Relaxed structures: R-3m TlBiS2(01-12) on Pnma CuSbS2(001)

3 cells of TlBiS2(01-12) on 4 of CuSbS2(001), with [01-1-1] along [010]; the film is strained by −1.8% and −2.4% in the plane and +2.5% along its normal. The learned potential PET-MAD placed the film on the substrate, for up to three pairs of terminations. DFT then relaxed up to 6 Å on each side of the interface, with the rest of the substrate held and the rest of the film rigid, and the same atoms of each slab alone.

The interface (21 Bi, 32 Cu, 106 S, 32 Sb and 21 Tl atoms), relaxed in r2SCAN+rVV10:
212
Lattice="7.5376 0 0 0 12.0849 0 0 0 67.2" pbc="T T F"
S 0.941 2.344 7.299
S 4.71 2.344 7.299
S 0.941 8.387 7.299
S 4.71 8.387 7.299
Cu 0.945 4.447 7.965
Cu 4.714 4.447 7.965
Cu 0.945 10.49 7.965
Cu 4.714 10.49 7.965
S 2.829 5.472 8.391
S 6.598 5.472 8.391
S 2.829 11.514 8.391
S 6.598 11.514 8.391
Sb 2.827 1.809 8.941
Sb 6.596 1.809 8.941
Sb 2.827 7.851 8.941
Sb 6.596 7.851 8.941
Sb 0.94 4.441 10.924
Sb 4.709 4.441 10.924
Sb 0.94 10.484 10.924
Sb 4.709 10.484 10.924
S 0.942 0.787 11.384
S 4.711 0.787 11.384
S 0.942 6.83 11.384
S 4.711 6.83 11.384
Cu 2.827 1.506 12.45
Cu 6.595 1.506 12.45
Cu 2.827 7.549 12.45
Cu 6.595 7.549 12.45
S 2.827 3.78 12.536
S 6.595 3.78 12.536
S 2.827 9.822 12.536
S 6.595 9.822 12.536
S 2.827 0.758 14.602
S 6.595 0.758 14.602
S 2.827 6.801 14.602
S 6.595 6.801 14.602
Cu 2.827 4.528 14.689
Cu 6.595 4.528 14.689
Cu 2.827 10.57 14.689
Cu 6.595 10.57 14.689
S 0.942 3.773 15.772
S 4.711 3.773 15.772
S 0.942 9.816 15.772
S 4.711 9.816 15.772
Sb 0.942 1.37 16.256
Sb 4.711 1.37 16.256
Sb 0.942 7.412 16.256
Sb 4.711 7.412 16.256
Sb 2.827 4.672 18.09
Sb 6.595 4.672 18.09
Sb 2.827 10.715 18.09
Sb 6.595 10.715 18.09
S 2.827 2.269 18.574
S 6.595 2.269 18.574
S 2.827 8.311 18.574
S 6.595 8.311 18.574
Cu 0.942 1.515 19.657
Cu 4.711 1.515 19.657
S 0.942 5.284 19.744
S 4.711 5.284 19.744
Cu 0.942 7.557 19.657
Cu 4.711 7.557 19.657
S 0.942 11.327 19.744
S 4.711 11.327 19.744
S 0.942 2.263 21.81
S 4.711 2.263 21.81
S 0.942 8.305 21.81
S 4.711 8.305 21.81
Cu 0.942 4.536 21.896
Cu 4.711 4.536 21.896
Cu 0.942 10.579 21.896
Cu 4.711 10.579 21.896
S 2.827 5.29 22.98
S 6.595 5.29 22.98
S 2.827 11.333 22.98
S 6.595 11.333 22.98
Sb 2.827 1.651 23.464
Sb 6.595 1.651 23.464
Sb 2.827 7.694 23.464
Sb 6.595 7.694 23.464
Sb 0.942 4.391 25.297
Sb 4.711 4.391 25.297
Sb 0.942 10.434 25.297
Sb 4.711 10.434 25.297
S 0.942 0.752 25.781
S 4.711 0.752 25.781
S 0.942 6.795 25.781
S 4.711 6.795 25.781
Cu 2.827 1.506 26.865
Cu 6.595 1.506 26.865
Cu 2.827 7.549 26.865
Cu 6.595 7.549 26.865
S 2.827 3.78 26.951
S 6.595 3.78 26.951
S 2.827 9.822 26.951
S 6.595 9.822 26.951
S 2.827 0.758 29.018
S 6.595 0.758 29.018
S 2.827 6.801 29.018
S 6.595 6.801 29.018
Cu 2.827 4.528 29.104
Cu 6.595 4.528 29.104
Cu 2.827 10.57 29.104
Cu 6.595 10.57 29.104
S 4.706 9.802 30.139
S 0.945 3.821 30.212
S 4.712 3.785 30.164
S 0.948 9.834 30.176
Sb 4.709 1.409 30.603
Sb 4.711 7.404 30.599
Sb 0.939 1.447 30.718
Sb 0.938 7.449 30.728
Sb 2.832 10.743 32.478
Sb 6.615 10.797 32.451
Sb 2.807 4.723 32.635
Sb 6.61 4.776 32.654
S 6.621 8.381 32.908
S 6.624 2.378 33.152
S 2.66 8.395 33.189
S 2.591 2.377 33.405
Cu 4.61 1.505 33.509
Cu 4.651 7.5 33.455
S 0.974 11.282 34.063
S 4.728 11.41 34.107
S 0.989 5.467 34.203
S 4.7 5.392 34.262
Cu 0.762 7.769 34.415
Cu 0.75 1.443 34.473
S 7.459 8.672 36.346
S 7.335 0.964 36.507
Tl 4.977 2.802 36.56
S 7.02 4.811 36.873
Tl 5.046 6.912 37.148
Tl 5.159 10.748 37.133
Bi 1.209 2.899 37.682
Bi 1.247 6.808 37.682
Bi 1.397 10.899 37.654
S 2.756 0.754 39.058
S 2.734 8.887 39.078
S 2.79 4.82 39.234
S 7.079 10.861 39.465
S 7.036 2.779 39.636
S 7.037 6.904 39.611
Tl 4.316 2.792 40.917
Tl 4.328 6.833 41
Tl 4.339 10.878 40.979
Bi 0.709 0.82 41.125
Bi 0.718 4.82 41.12
Bi 0.713 8.862 41.135
S 1.841 2.82 42.739
S 1.841 6.848 42.739
S 1.841 10.876 42.739
S 6.09 0.787 42.918
S 6.09 4.816 42.918
S 6.09 8.844 42.918
Tl 3.436 0.8 44.563
Bi 7.203 2.814 44.563
Tl 3.436 4.828 44.563
Bi 7.203 6.843 44.563
Tl 3.436 8.856 44.563
Bi 7.203 10.871 44.563
S 0.779 0.806 46.203
S 0.779 4.834 46.203
S 0.779 8.862 46.203
S 5.028 2.802 46.382
S 5.028 6.83 46.382
S 5.028 10.858 46.382
Bi 6.141 0.8 48.027
Tl 2.373 2.814 48.027
Bi 6.141 4.828 48.027
Tl 2.373 6.842 48.027
Bi 6.141 8.857 48.027
Tl 2.373 10.87 48.027
S 7.254 2.82 49.667
S 7.254 6.848 49.667
S 7.254 10.876 49.667
S 3.965 0.787 49.846
S 3.965 4.816 49.846
S 3.965 8.844 49.846
Tl 1.311 0.8 51.491
Bi 5.078 2.814 51.491
Tl 1.311 4.828 51.491
Bi 5.078 6.843 51.491
Tl 1.311 8.856 51.491
Bi 5.078 10.871 51.491
S 6.191 0.806 53.131
S 6.191 4.834 53.131
S 6.191 8.862 53.131
S 2.903 2.802 53.309
S 2.903 6.83 53.309
S 2.903 10.858 53.309
Bi 3.901 0.793 54.965
Tl 0.188 2.811 54.989
Bi 3.901 4.821 54.965
Tl 0.188 6.839 54.989
Bi 3.901 8.849 54.965
Tl 0.188 10.867 54.989
S 1.796 0.793 56.584
S 1.796 4.821 56.584
S 1.796 8.85 56.584
S 5.027 2.801 56.806
S 5.027 6.829 56.806
S 5.027 10.858 56.806
Bi 2.938 2.804 58.428
Bi 2.938 6.832 58.428
Bi 2.938 10.861 58.428
Tl 6.508 0.795 58.693
Tl 6.508 4.824 58.693
Tl 6.508 8.852 58.693
S 3.916 0.791 59.897
S 3.916 4.82 59.897
S 3.916 8.848 59.897

The strained slab of R-3m TlBiS2(01-12) alone (21 Bi, 42 S and 21 Tl atoms), relaxed in r2SCAN+rVV10:
84
Lattice="7.5376 0 0 0 12.0849 0 0 0 38.4" pbc="T T F"
S 7.509 0.8 7.49
S 7.509 4.829 7.49
S 7.508 8.856 7.494
Tl 5.397 2.831 8.084
Tl 5.396 6.858 8.088
Tl 5.397 10.888 8.086
Bi 1.399 2.836 8.732
Bi 1.399 6.863 8.736
Bi 1.399 10.893 8.734
S 2.797 0.795 10.277
S 2.798 4.82 10.278
S 2.798 8.851 10.278
S 7.078 2.817 10.56
S 7.076 6.846 10.561
S 7.076 10.872 10.56
Tl 4.369 2.807 12.057
Tl 4.367 6.835 12.056
Tl 4.368 10.865 12.056
Bi 0.723 0.8 12.177
Bi 0.724 4.829 12.177
Bi 0.724 8.856 12.177
S 1.817 2.816 13.796
S 1.817 6.844 13.796
S 1.817 10.873 13.796
S 6.066 0.784 13.974
S 6.066 4.812 13.974
S 6.066 8.84 13.974
Tl 3.412 0.796 15.62
Bi 7.179 2.81 15.619
Tl 3.412 4.824 15.62
Bi 7.179 6.839 15.619
Tl 3.412 8.852 15.62
Bi 7.179 10.867 15.619
S 0.755 0.802 17.26
S 0.755 4.83 17.26
S 0.755 8.858 17.26
S 5.004 2.798 17.438
S 5.004 6.826 17.438
S 5.004 10.854 17.438
Bi 6.117 0.796 19.083
Tl 2.349 2.81 19.084
Bi 6.117 4.825 19.083
Tl 2.349 6.838 19.084
Bi 6.117 8.853 19.083
Tl 2.349 10.867 19.084
S 7.23 2.816 20.724
S 7.23 6.844 20.724
S 7.23 10.873 20.724
S 3.941 0.784 20.902
S 3.941 4.812 20.902
S 3.941 8.84 20.902
Tl 1.287 0.796 22.548
Bi 5.054 2.81 22.547
Tl 1.287 4.824 22.548
Bi 5.054 6.839 22.547
Tl 1.287 8.852 22.548
Bi 5.054 10.867 22.547
S 6.168 0.802 24.188
S 6.168 4.83 24.188
S 6.168 8.858 24.188
S 2.879 2.798 24.366
S 2.879 6.826 24.366
S 2.879 10.854 24.366
Bi 3.877 0.789 26.021
Tl 0.164 2.807 26.046
Bi 3.877 4.817 26.021
Tl 0.164 6.835 26.046
Bi 3.877 8.845 26.021
Tl 0.164 10.863 26.046
S 1.772 0.789 27.64
S 1.772 4.817 27.64
S 1.772 8.846 27.64
S 5.003 2.797 27.863
S 5.003 6.825 27.863
S 5.003 10.854 27.863
Bi 2.913 2.8 29.484
Bi 2.913 6.829 29.484
Bi 2.913 10.857 29.484
Tl 6.484 0.792 29.749
Tl 6.484 4.82 29.749
Tl 6.484 8.848 29.749
S 3.892 0.787 30.953
S 3.892 4.816 30.953
S 3.892 8.844 30.953

The interface (21 Bi, 32 Cu, 106 S, 32 Sb and 21 Tl atoms), relaxed in r2SCAN+rVV10:
212
Lattice="7.5376 0 0 0 12.0849 0 0 0 67.2" pbc="T T F"
Sb 0.948 4.495 7.306
Sb 4.717 4.495 7.306
Sb 0.948 10.537 7.306
Sb 4.717 10.537 7.306
S 0.947 0.781 7.685
S 4.716 0.781 7.685
S 0.947 6.824 7.685
S 4.716 6.824 7.685
Cu 2.834 1.495 8.753
Cu 6.603 1.495 8.753
Cu 2.834 7.538 8.753
Cu 6.603 7.538 8.753
S 2.83 3.757 8.883
S 6.599 3.757 8.883
S 2.83 9.799 8.883
S 6.599 9.799 8.883
S 2.822 0.765 10.919
S 6.591 0.765 10.919
S 2.822 6.808 10.919
S 6.591 6.808 10.919
Cu 2.825 4.528 11.018
Cu 6.594 4.528 11.018
Cu 2.825 10.571 11.018
Cu 6.594 10.571 11.018
S 0.942 3.773 12.077
S 4.711 3.773 12.077
S 0.942 9.816 12.077
S 4.711 9.816 12.077
Sb 0.942 1.37 12.561
Sb 4.711 1.37 12.561
Sb 0.942 7.412 12.561
Sb 4.711 7.412 12.561
Sb 2.827 4.672 14.394
Sb 6.595 4.672 14.394
Sb 2.827 10.715 14.394
Sb 6.595 10.715 14.394
S 2.827 2.269 14.878
S 6.595 2.269 14.878
S 2.827 8.311 14.878
S 6.595 8.311 14.878
Cu 0.942 1.515 15.962
Cu 4.711 1.515 15.962
S 0.942 5.284 16.048
S 4.711 5.284 16.048
Cu 0.942 7.557 15.962
Cu 4.711 7.557 15.962
S 0.942 11.327 16.048
S 4.711 11.327 16.048
S 0.942 2.263 18.114
S 4.711 2.263 18.114
S 0.942 8.305 18.114
S 4.711 8.305 18.114
Cu 0.942 4.536 18.201
Cu 4.711 4.536 18.201
Cu 0.942 10.579 18.201
Cu 4.711 10.579 18.201
S 2.827 5.29 19.284
S 6.595 5.29 19.284
S 2.827 11.333 19.284
S 6.595 11.333 19.284
Sb 2.827 1.651 19.768
Sb 6.595 1.651 19.768
Sb 2.827 7.694 19.768
Sb 6.595 7.694 19.768
Sb 0.942 4.391 21.601
Sb 4.711 4.391 21.601
Sb 0.942 10.434 21.601
Sb 4.711 10.434 21.601
S 0.942 0.752 22.086
S 4.711 0.752 22.086
S 0.942 6.795 22.086
S 4.711 6.795 22.086
Cu 2.827 1.506 23.169
Cu 6.595 1.506 23.169
Cu 2.827 7.549 23.169
Cu 6.595 7.549 23.169
S 2.827 3.78 23.255
S 6.595 3.78 23.255
S 2.827 9.822 23.255
S 6.595 9.822 23.255
S 2.827 0.758 25.322
S 6.595 0.758 25.322
S 2.827 6.801 25.322
S 6.595 6.801 25.322
Cu 2.827 4.528 25.408
Cu 6.595 4.528 25.408
Cu 2.827 10.57 25.408
Cu 6.595 10.57 25.408
S 0.942 3.773 26.492
S 4.711 3.773 26.492
S 0.942 9.816 26.492
S 4.711 9.816 26.492
Sb 0.942 1.37 26.976
Sb 4.711 1.37 26.976
Sb 0.942 7.412 26.976
Sb 4.711 7.412 26.976
Sb 2.827 4.672 28.809
Sb 6.595 4.672 28.809
Sb 2.827 10.715 28.809
Sb 6.595 10.715 28.809
S 2.827 2.269 29.293
S 6.595 2.269 29.293
S 2.827 8.311 29.293
S 6.595 8.311 29.293
Cu 4.713 7.494 30.269
Cu 4.711 1.561 30.402
Cu 0.943 7.568 30.435
S 4.705 11.371 30.406
Cu 0.943 1.558 30.467
S 4.704 5.242 30.469
S 0.946 5.277 30.505
S 0.947 11.344 30.472
S 4.678 8.309 32.348
S 4.681 2.339 32.53
Cu 4.671 10.543 32.49
S 0.954 2.349 32.609
S 0.935 8.343 32.594
Cu 0.962 10.604 32.633
Cu 0.968 4.615 32.732
Cu 4.657 4.615 32.694
S 6.531 11.304 33.51
S 6.562 5.341 33.718
S 2.881 11.235 33.656
S 2.833 5.334 33.856
Sb 2.859 1.476 34.144
Sb 6.565 1.545 34.102
Sb 6.473 7.743 34.064
Sb 2.849 7.712 34.197
S 0.869 7.607 36.206
S 0.822 3.609 36.305
Tl 5.618 4.171 36.315
S 0.716 11.893 36.34
Tl 5.656 10.807 36.411
Bi 2.07 5.556 37.599
Tl 5.869 7.469 37.698
Bi 2.01 9.812 37.674
Bi 1.918 1.683 37.756
S 7.478 9.68 39.248
S 0.049 5.675 39.288
S 3.216 7.758 39.309
S 3.238 11.655 39.317
S 3.287 3.699 39.379
S 7.496 1.678 39.461
Tl 4.836 1.642 40.978
Tl 4.838 5.685 41.03
Tl 4.834 9.714 41.021
Bi 1.113 3.658 41.063
Bi 1.126 7.698 41.06
Bi 1.087 11.749 41.078
S 2.192 1.663 42.696
S 2.192 5.691 42.696
S 2.192 9.719 42.696
S 6.441 3.659 42.874
S 6.441 7.687 42.874
S 6.441 11.716 42.874
Bi 0.017 1.657 44.52
Tl 3.787 3.671 44.52
Bi 0.017 5.686 44.52
Tl 3.787 7.699 44.52
Bi 0.017 9.714 44.52
Tl 3.787 11.728 44.52
S 1.13 3.677 46.16
S 1.13 7.705 46.16
S 1.13 11.734 46.16
S 5.379 1.645 46.338
S 5.379 5.673 46.338
S 5.379 9.701 46.338
Tl 2.724 1.657 47.984
Bi 6.492 3.672 47.984
Tl 2.724 5.685 47.984
Bi 6.492 7.7 47.984
Tl 2.724 9.713 47.984
Bi 6.492 11.728 47.984
S 0.067 1.663 49.624
S 0.067 5.691 49.624
S 0.067 9.719 49.624
S 4.316 3.659 49.802
S 4.316 7.687 49.802
S 4.316 11.716 49.802
Bi 5.429 1.657 51.448
Tl 1.662 3.671 51.448
Bi 5.429 5.686 51.448
Tl 1.662 7.699 51.448
Bi 5.429 9.714 51.448
Tl 1.662 11.728 51.448
S 6.543 3.677 53.088
S 6.543 7.705 53.088
S 6.543 11.734 53.088
S 3.254 1.645 53.266
S 3.254 5.673 53.266
S 3.254 9.701 53.266
Tl 0.539 1.654 54.946
Bi 4.252 3.664 54.922
Tl 0.539 5.682 54.946
Bi 4.252 7.692 54.922
Tl 0.539 9.71 54.946
Bi 4.252 11.72 54.922
S 2.147 3.664 56.54
S 2.147 7.693 56.54
S 2.147 11.721 56.54
S 5.378 1.644 56.763
S 5.378 5.672 56.763
S 5.378 9.701 56.763
Bi 3.288 1.647 58.385
Bi 3.288 5.676 58.385
Bi 3.288 9.704 58.385
Tl 6.859 3.667 58.649
Tl 6.859 7.695 58.649
Tl 6.859 11.723 58.649
S 4.267 3.663 59.854
S 4.267 7.691 59.854
S 4.267 11.719 59.854
